Relaxed point defects in CaNi2Si3 (I4/mmm)

Each is one defect in a periodic cell, named by the atoms that it adds and removes. Nearby atoms may have rearranged, and its site needn't be the most stable one. Unless it was free, the lattice is the bulk crystal's, which may come from another functional.

One Ca vacancy (Ca17Ni36Si54), relaxed in r2SCAN:
107
Lattice="11.8709 0 0 -5.9355 -5.9355 11.7237 0 -23.7418 23.4474" pbc="T T T"
Ni 1.994 -1.994 2.295
Ni 5.935 -1.956 2.308
Ni 9.877 -1.994 2.295
Ni 0 -5.935 5.862
Ni 3.958 -5.935 5.863
Ni 7.913 -5.935 5.863
Ni 5.935 -3.958 5.863
Ni -1.977 -3.94 5.854
Ni 1.977 -3.94 5.854
Si 0 -3.939 7.042
Si 3.955 -3.955 7.053
Si 7.916 -3.955 7.053
Ca -1.969 -5.935 8.191
Ca 1.969 -5.935 8.191
Ca 5.935 -5.935 8.262
Ni 0 -7.93 9.431
Ni 3.967 -7.904 9.433
Ni 7.904 -7.904 9.433
Si 4.014 -9.885 10.549
Si 7.857 -9.885 10.549
Si -1.986 -7.857 10.549
Si 1.986 -7.857 10.549
Si 0 -5.935 10.535
Si 0 -9.911 10.552
Si 5.935 -8.022 10.588
Si -3.849 -5.935 10.588
Si 3.849 -5.935 10.588
Si 1.995 -11.871 12.91
Si 5.935 -11.871 12.889
Si 9.876 -11.871 12.91
Si 0 -9.876 12.91
Si 3.891 -9.907 12.903
Si 7.98 -9.907 12.903
Si -1.964 -7.98 12.903
Si 1.964 -7.98 12.903
Si 5.935 -7.743 12.95
Ni 0 -11.871 14.006
Ni 3.979 -11.871 14.032
Ni 7.892 -11.871 14.032
Ca 5.935 -13.867 15.211
Ca 5.935 -9.875 15.211
Ca 1.974 -13.845 15.252
Ca 9.897 -13.845 15.252
Ca -1.974 -9.897 15.252
Ca 1.974 -9.897 15.252
Si 0 -15.835 16.403
Si 3.975 -15.846 16.369
Si 7.896 -15.846 16.369
Si -3.964 -11.871 16.403
Si 0 -11.871 16.386
Si 3.964 -11.871 16.403
Ni 0 -17.806 17.585
Ni 5.935 -15.858 17.557
Ni 1.996 -15.829 17.578
Ni 9.875 -15.829 17.578
Ni 3.958 -13.867 17.578
Ni 7.912 -13.867 17.578
Ni 0 -13.848 17.587
Si 1.996 -17.806 18.766
Si 5.935 -17.806 18.784
Si 9.875 -17.806 18.766
Si -1.98 -13.851 18.776
Si 1.98 -13.851 18.776
Si 5.935 -13.867 18.766
Ca 0 -19.775 19.915
Ca 3.951 -19.791 19.946
Ca 7.92 -19.791 19.946
Ca -3.951 -15.822 19.946
Ca 0 -15.838 19.915
Ca 3.951 -15.822 19.946
Ni 5.935 -17.806 21.13
Ni -1.994 -17.806 21.155
Ni 1.994 -17.806 21.155
Si 3.95 -21.821 22.273
Si 7.921 -21.821 22.273
Si 0 -21.656 22.311
Si -1.921 -19.792 22.273
Si 1.921 -19.792 22.273
Si 5.935 -19.766 22.275
Si -3.975 -17.806 22.275
Si 0 -17.806 22.258
Si 3.975 -17.806 22.275
Si 5.935 -23.742 24.613
Si 3.972 -21.697 24.627
Si 7.899 -21.697 24.627
Si -2.045 -19.77 24.627
Si 2.045 -19.77 24.627
Si 5.935 -19.801 24.633
Si 1.808 -23.742 24.673
Si 10.063 -23.742 24.673
Si 0 -21.934 24.673
Ni -1.994 -21.747 25.742
Ni 1.994 -21.747 25.742
Ni 5.935 -21.785 25.755
Ca 3.94 -23.742 26.934
Ca 7.931 -23.742 26.934
Si -1.961 -25.703 28.093
Si 1.961 -25.703 28.093
Si 5.935 -25.714 28.126
Ni -3.94 -25.719 29.301
Ni 0 -25.691 29.28
Ni 3.94 -25.719 29.301
Ni -1.949 -23.742 29.28
Ni 1.949 -23.742 29.28
Ni -3.967 -27.708 32.881
Ni 0 -27.683 32.879
Ni 3.967 -27.708 32.881

One Ni vacancy (Ca18Ni35Si54), relaxed in r2SCAN:
107
Lattice="11.8709 0 0 -5.9355 -5.9355 11.7237 0 -23.7418 23.4474" pbc="T T T"
Ni 1.991 -1.991 2.28
Ni 9.88 -1.991 2.28
Ni 5.935 -1.943 2.31
Ni 0 -5.935 5.878
Ni 3.953 -5.935 5.872
Ni 7.918 -5.935 5.872
Ni -1.972 -3.957 5.869
Ni 1.972 -3.957 5.869
Ni 5.935 -3.953 5.872
Si 0 -3.964 7.091
Si 3.951 -3.951 7.054
Si 7.92 -3.951 7.054
Ca -1.966 -5.935 8.189
Ca 1.966 -5.935 8.189
Ca 5.935 -5.935 8.277
Ni 3.961 -7.91 9.419
Ni 7.91 -7.91 9.419
Ni 0 -8.001 9.478
Si 4.072 -9.876 10.547
Si 7.799 -9.876 10.547
Si -1.995 -7.799 10.547
Si 1.995 -7.799 10.547
Si 0 -5.935 10.515
Si 0 -10.082 10.562
Si 5.935 -8.08 10.559
Si -3.791 -5.935 10.559
Si 3.791 -5.935 10.559
Si 2.001 -11.871 12.92
Si 5.935 -11.871 12.879
Si 9.87 -11.871 12.92
Si 0 -9.87 12.92
Si 3.856 -9.911 12.891
Si 8.015 -9.911 12.891
Si -1.96 -8.015 12.891
Si 1.96 -8.015 12.891
Si 5.935 -7.775 12.896
Ni 0 -11.871 14.042
Ni 3.993 -11.871 14.034
Ni 7.878 -11.871 14.034
Ca 5.935 -13.866 15.2
Ca 5.935 -9.876 15.2
Ca 1.972 -13.843 15.258
Ca 9.899 -13.843 15.258
Ca -1.972 -9.899 15.258
Ca 1.972 -9.899 15.258
Si 0 -15.838 16.405
Si 3.95 -15.821 16.374
Si 7.921 -15.821 16.374
Si -3.967 -11.871 16.405
Si 0 -11.871 16.405
Si 3.967 -11.871 16.405
Ni 0 -17.806 17.602
Ni -1.979 -15.834 17.593
Ni 1.979 -15.834 17.593
Ni 5.935 -15.751 17.551
Ni 0 -13.853 17.595
Ni -3.963 -13.85 17.593
Ni 3.963 -13.85 17.593
Si 5.935 -17.806 18.45
Si 1.971 -17.806 18.814
Si 9.9 -17.806 18.814
Si -1.985 -13.856 18.778
Si 1.985 -13.856 18.778
Si 5.935 -13.842 18.814
Ca 0 -19.773 19.913
Ca 0 -15.84 19.913
Ca 3.972 -19.77 19.962
Ca 7.899 -19.77 19.962
Ca -3.972 -15.842 19.962
Ca 3.972 -15.842 19.962
Ni -2.065 -17.806 21.202
Ni 2.065 -17.806 21.202
Si 0 -17.806 22.239
Si 3.94 -21.878 22.27
Si 7.931 -21.878 22.27
Si 0 -21.597 22.282
Si -1.864 -19.802 22.27
Si 1.864 -19.802 22.27
Si 5.935 -19.596 22.286
Si -4.146 -17.806 22.286
Si 4.146 -17.806 22.286
Si 1.84 -23.742 24.62
Si 5.935 -23.742 24.603
Si 10.031 -23.742 24.62
Si 0 -21.902 24.62
Si 3.976 -21.663 24.614
Si 7.895 -21.663 24.614
Si -2.079 -19.766 24.614
Si 2.079 -19.766 24.614
Si 5.935 -19.807 24.644
Ni -1.991 -21.75 25.727
Ni 1.991 -21.75 25.727
Ni 5.935 -21.799 25.757
Ca 3.941 -23.742 26.924
Ca 7.93 -23.742 26.924
Ca 0 -23.742 26.976
Si -1.986 -25.727 28.097
Si 1.986 -25.727 28.097
Si 5.935 -25.71 28.128
Ni 0 -25.797 29.274
Ni -3.957 -25.714 29.317
Ni 3.957 -25.714 29.317
Ni -2.055 -23.742 29.274
Ni 2.055 -23.742 29.274
Ni -3.961 -27.703 32.866
Ni 3.961 -27.703 32.866
Ni 0 -27.612 32.926

One Si vacancy (Ca18Ni36Si53), relaxed in r2SCAN:
107
Lattice="11.8709 0 0 -5.9355 -5.9355 11.7237 0 -23.7418 23.4474" pbc="T T T"
Ni 1.974 -1.979 2.295
Ni 5.935 -2.009 2.28
Ni 9.897 -1.979 2.295
Ni 5.935 -3.957 5.844
Ni 3.951 -5.924 5.863
Ni 7.92 -5.924 5.863
Ni 2 -3.957 5.856
Ni 9.871 -3.957 5.856
Si 0 -3.957 7.002
Si 3.971 -3.957 7.07
Si 7.9 -3.957 7.07
Ca -1.997 -5.947 8.223
Ca 1.997 -5.947 8.223
Ca 5.935 -5.949 8.167
Ni 0 -7.89 9.441
Ni 3.962 -7.908 9.436
Ni 7.909 -7.908 9.436
Si 0 -9.892 10.525
Si -1.981 -8.007 10.542
Si 1.981 -8.007 10.542
Si 0 -5.892 10.543
Si 3.847 -9.892 10.556
Si 8.024 -9.892 10.556
Si 5.935 -7.806 10.565
Si -4.083 -5.926 10.578
Si 4.083 -5.926 10.578
Si 1.98 -12.002 12.887
Si 9.891 -12.002 12.887
Si 5.935 -11.712 12.901
Si 0 -9.892 12.883
Si 4.077 -9.892 12.903
Si 7.794 -9.892 12.903
Si 5.935 -8.073 12.901
Si -1.98 -7.783 12.887
Si 1.98 -7.783 12.887
Ni 3.962 -11.87 14.018
Ni 7.909 -11.87 14.018
Ni 0 -11.84 14.003
Ca 5.935 -13.879 15.136
Ca -1.994 -9.892 15.202
Ca 1.994 -9.892 15.202
Ca 1.955 -13.85 15.268
Ca 9.916 -13.85 15.268
Ca 5.935 -9.892 15.29
Si 0 -15.828 16.405
Si 3.965 -15.828 16.4
Si 7.906 -15.828 16.4
Si -3.958 -11.879 16.387
Si 0 -11.863 16.392
Si 3.958 -11.879 16.387
Ni 1.989 -15.828 17.588
Ni 5.935 -15.828 17.58
Ni 9.881 -15.828 17.588
Ni 0 -13.846 17.587
Ni 3.969 -13.849 17.584
Ni 7.902 -13.849 17.584
Ni 5.935 -11.893 17.574
Si 1.981 -17.808 18.773
Si 5.935 -17.805 18.791
Si 9.89 -17.808 18.773
Si 5.935 -13.85 18.791
Si -1.981 -13.847 18.773
Si 1.981 -13.847 18.773
Ca 0 -19.771 19.891
Ca 3.938 -19.774 19.947
Ca 7.933 -19.774 19.947
Ca -3.96 -15.828 19.909
Ca 3.96 -15.828 19.909
Ca 0 -15.828 19.967
Ni -1.973 -17.812 21.16
Ni 1.973 -17.812 21.16
Ni 5.935 -17.831 21.164
Si 0 -21.763 22.131
Si 4.008 -21.763 22.259
Si 7.863 -21.763 22.259
Si -1.853 -19.794 22.302
Si 1.853 -19.794 22.302
Si 5.935 -19.828 22.266
Si 0 -17.914 22.288
Si -3.955 -17.714 22.266
Si 3.955 -17.714 22.266
Si 5.935 -23.758 24.626
Si 2.147 -23.73 24.636
Si 9.724 -23.73 24.636
Si 3.973 -21.763 24.605
Si 7.898 -21.763 24.605
Si -2.147 -19.797 24.636
Si 2.147 -19.797 24.636
Si 5.935 -19.769 24.626
Ni 5.935 -21.763 25.728
Ni -2.082 -21.763 25.797
Ni 2.082 -21.763 25.797
Ca 0 -23.712 26.859
Ca 3.98 -23.741 26.992
Ca 7.891 -23.741 26.992
Si -1.978 -25.712 28.111
Si 1.978 -25.712 28.111
Si 5.935 -25.728 28.116
Ni 0 -25.698 29.297
Ni 3.951 -25.732 29.31
Ni 7.92 -25.732 29.31
Ni -1.966 -23.742 29.308
Ni 1.966 -23.742 29.308
Ni 5.935 -23.745 29.311
Ni 0 -27.699 32.795
Ni -3.93 -27.699 32.886
Ni 3.93 -27.699 32.886
